Relaxed structures: In0.25Ga0.75N/Al0.75Ga0.25N on GaN(0001)

Each layer is strained to the substrate's lattice, and an alloy is one quasirandom cell.

A superlattice of the two layers (Al18Ga23In7N48), relaxed in r2SCAN:
96
Lattice="6.364 0 0 -3.182 5.5114 0 0 0 31.1554" pbc="T T T"
N 0.017 1.742 0.591
N -1.665 4.66 0.593
N 3.179 1.836 0.67
N 1.677 4.646 0.682
Ga 1.574 0.913 1.329
Ga 4.802 0.938 1.304
Ga 3.21 3.692 1.297
In -0.019 3.664 1.394
N 4.891 0.994 3.236
N 3.303 3.741 3.224
N 1.506 0.875 3.314
N -0.072 3.634 3.514
Ga 0.009 1.824 4.078
In 3.197 1.852 4.056
Ga -1.604 4.611 4.064
In 1.65 4.625 4.105
N -0.002 1.83 6.084
N -1.611 4.601 6.053
N 3.189 1.857 6.187
N 1.611 4.601 6.227
Ga 1.598 0.912 6.739
Ga -0.016 3.689 6.726
Ga 4.769 0.93 6.794
Ga 3.201 3.684 6.818
N 1.688 0.872 8.673
N 4.684 0.886 8.721
N -0.008 3.788 8.681
N 3.19 3.672 8.777
In 0.017 1.846 9.429
Ga 3.176 1.828 9.416
Ga -1.586 4.614 9.383
Ga 1.589 4.607 9.376
N 1.668 4.643 11.34
N -1.663 4.656 11.327
N 3.173 1.827 11.416
N 0.015 1.751 11.52
Ga 3.196 3.691 12.01
Ga 1.589 0.895 12.112
Ga 4.777 0.912 12.068
In -0.01 3.708 12.182
N 4.858 0.958 14.002
N 3.289 3.723 13.958
N 1.512 0.848 14.086
N -0.085 3.616 14.301
Ga -0.005 1.789 14.819
In 3.186 1.841 14.838
Ga -1.622 4.59 14.838
In 1.644 4.598 14.882
N -0.016 1.76 16.822
N -1.661 4.604 16.828
N 3.17 1.825 16.992
N 1.622 4.601 17.011
Ga -0.036 3.645 17.445
Al 1.566 0.896 17.477
Al 4.771 0.915 17.514
Al 3.184 3.664 17.518
N 1.574 0.901 19.378
N 4.774 0.954 19.39
N -0.054 3.64 19.396
N 3.221 3.65 19.388
Al -0.005 1.827 19.976
Al 3.173 1.83 19.953
Al -1.6 4.583 19.986
Ga 1.584 4.58 19.97
N 3.174 1.872 21.836
N -0.001 1.873 21.852
N -1.594 4.548 21.871
N 1.585 4.546 21.918
Ga 1.589 0.915 22.472
Ga 4.765 0.921 22.472
Al -0.009 3.668 22.479
Al 3.182 3.665 22.469
N 1.591 0.918 24.413
N 4.77 0.92 24.415
N -0.004 3.67 24.37
N 3.183 3.668 24.358
Al -1.595 4.587 24.948
Al 1.593 4.586 24.945
Al -0.001 1.838 24.959
Al 3.181 1.842 24.96
N 0.002 1.799 26.833
N 3.182 1.841 26.839
N -1.626 4.612 26.827
N 1.628 4.611 26.829
Al 1.597 0.922 27.414
Al 4.77 0.923 27.412
Ga 0 3.676 27.432
Al 3.185 3.67 27.419
N 1.604 0.926 29.299
N 4.769 0.966 29.295
N 3.22 3.649 29.3
N -0.03 3.659 29.372
Al 0.01 1.819 29.884
Al 3.182 1.837 29.91
Al -1.602 4.613 29.886
Ga 1.611 4.607 29.911
